Relaxed structures from a DFT study of one impact of a neutral 25 eV Ar atom on a rearranged form of amorphous SiO2 with F; incident along the normal, on a line that passes 0.81 Å from F at the top and 1.47 Å from Si 1.3 Å below the top

They can include metastable forms, forms that only their symmetry keeps from distorting, and reference structures, such as a clean host or a free molecule. Many lattices were held, and may come from another functional. Learned potentials proposed many of the starting structures, and made any amorphous part.

A slab after an impact (12 F, 12 H, 108 O and 58 Si atoms), relaxed in r2SCAN with the first 38 atoms held:
190
Lattice="11.8639 12.0409 0 -12.2324 12.0409 0 0 0 24.7" pbc="T T F"
H -5.553 8.504 2
H 6.495 8.504 2
H 1.397 2.37 2.221
H -0.609 11.547 2.235
H 1.212 14.411 2.221
H -6.341 16.294 2.189
H 5.707 16.294 2.189
H -0.793 23.588 2.235
O 0.269 11.59 2.618
O 0.085 23.631 2.618
O 0.771 2.226 2.933
O 0.587 14.267 2.933
O -4.071 15.686 3.092
O 7.977 15.686 3.092
H -1.415 4.226 3.212
H -1.599 16.267 3.212
Si -5.477 8.685 3.449
Si 6.571 8.685 3.449
Si -5.627 15.999 3.436
Si 6.421 15.999 3.436
O -4.856 10.182 3.744
O 7.192 10.182 3.744
Si -11.461 12.805 3.654
Si 0.587 12.805 3.654
H 2.94 4.14 3.884
H 2.756 16.181 3.884
Si -2.604 3.98 4.027
Si -2.789 16.021 4.027
O -4.499 7.546 4.092
O -6.972 8.57 4.086
O 5.076 8.57 4.086
O -6.291 14.709 4.147
O 5.757 14.709 4.147
O -4.683 19.587 4.092
O -9.996 12.446 4.21
O 2.052 12.446 4.21
O -5.744 17.223 4.481
O 6.304 17.223 4.481
O 8.938 12.148 4.491
O -3.191 12.18 4.537
O -0.358 0.843 4.819
O -2.952 5.392 4.786
O -0.58 12.848 4.773
O -3.135 17.433 4.788
O -2.325 2.653 4.889
O -2.492 14.708 4.915
Si -4.365 6.181 4.973
Si -4.148 10.941 5.008
Si 7.946 10.954 4.979
Si -4.55 18.219 4.969
O -8.201 10.681 5.118
O 3.846 10.692 5.106
Si -2.091 13.174 5.225
Si 9.977 13.183 5.226
Si 2.721 4.242 5.296
Si 2.538 16.306 5.294
Si -7.733 9.168 5.402
Si 4.283 9.168 5.388
Si -8.995 12.062 5.438
Si 3.044 12.062 5.438
O 2.416 5.794 5.588
O -7.887 13.229 5.61
O 4.154 13.227 5.626
Si -7.076 14.617 5.586
Si 4.95 14.621 5.564
O 2.936 8.323 5.692
O 2.236 17.84 5.652
O 2.794 20.36 5.753
O -3.182 9.939 5.867
O 8.849 9.933 5.867
O 1.362 15.373 5.923
O -8.079 15.845 5.898
O 3.968 15.852 5.894
O 1.535 3.344 5.958
O -5.319 11.474 6.024
O 6.834 11.621 6.016
O -4.724 18.483 6.54
O -4.531 6.416 6.554
Si 2.758 6.987 6.595
O -6.708 8.935 6.677
O 5.241 8.997 6.724
Si 2.609 19.032 6.657
O -9.82 11.898 6.817
O 2.213 11.9 6.822
O -6.06 14.77 6.824
O 5.971 14.769 6.807
O -2.096 13.095 6.856
O 9.856 13.126 6.853
O 8.503 15.323 7.335
O -0.885 15.411 7.288
O -0.701 3.346 7.37
O 4.169 6.709 7.382
O -3.532 15.29 7.443
Si 0.725 15.36 7.423
O 4.02 18.737 7.44
Si 0.919 3.296 7.473
Si -3 9.762 7.475
Si 9.078 9.787 7.475
Si 6.742 11.572 7.629
O 1.561 7.157 7.669
Si -5.29 11.579 7.655
Si -2.138 14.492 7.72
O 1.408 19.213 7.728
Si -1.985 2.459 7.763
O -3.056 8.198 7.814
O -3.26 20.271 7.838
Si -4.917 14.589 7.917
Si 7.121 14.74 7.877
O -1.737 22.398 7.942
Si -4.098 6.989 8.001
Si -6.917 7.936 7.967
Si 5.066 7.931 7.976
O -1.58 10.327 7.987
Si -4.31 19.058 7.986
O -4.64 12.998 8.066
O 1.43 1.945 8.166
O -4.273 10.451 8.221
O 7.818 10.538 8.216
O 1.23 14.024 8.168
O 1.382 4.596 8.328
O 5.263 11.417 8.252
O -6.749 11.457 8.337
Si -10.266 12.466 8.276
Si 1.759 12.503 8.261
O 7.219 13.06 8.277
O 1.199 16.645 8.28
O -5.526 7.44 8.626
O 6.487 7.474 8.601
Si 0.998 6.106 8.779
O -11.401 11.475 8.847
Si 0.795 18.137 8.783
O -0.816 18.316 8.813
O -0.612 6.302 8.853
O 0.552 11.614 8.867
O -3.501 18.036 8.943
O -3.282 5.988 8.987
O -7.734 8.719 9.108
O 4.204 8.591 9.172
O -8.967 12.505 9.241
O 3.072 12.519 9.224
O -2.183 2.159 9.299
Si -0.809 10.86 9.311
O -2.052 14.186 9.295
Si -0.944 22.859 9.305
O -5.292 15.082 9.413
O 6.801 15.058 9.439
Si 4.499 11.896 9.633
Si -7.531 11.944 9.693
Si -1.905 6.216 9.824
Si -2.117 18.183 9.773
Si 6.984 13.521 10.029
O -0.615 21.504 10.143
O 1.723 6.428 10.195
O -0.368 9.615 10.248
O -1.852 11.747 10.185
O 10.315 11.715 10.203
O 1.447 18.364 10.249
O 5.525 12.923 10.373
O -6.64 13.058 10.448
Si -2.41 13.223 10.535
F -0.265 1.731 10.591
F -1.972 16.86 10.615
O -2.006 7.564 10.719
Si -7.919 9.13 10.654
Si 4.133 9.1 10.702
O -7.767 10.73 10.742
O 4.24 10.707 10.679
Si 10.03 13.28 10.67
Si -5.389 14.051 10.675
F -1.683 4.99 10.79
O 8.216 13.035 10.834
O -2.162 19.432 10.789
O -3.994 13.234 10.872
O 2.512 20.654 11.164
Si -1.141 20.566 11.341
Si -0.947 8.601 11.37
O 2.751 8.607 11.359
Si 1.788 7.319 11.545
Si 1.6 19.372 11.514
F -6.827 8.453 11.567
F 5.341 8.574 11.564
F -1.63 13.767 11.789
O 0.325 7.829 11.989
F -5.673 14.911 11.96
O 0.153 19.873 12.015
F 9.982 13.616 12.235
F -1.913 21.379 12.437
F -1.709 9.343 12.533
F 2.351 6.433 12.717
F 2.294 18.598 12.696
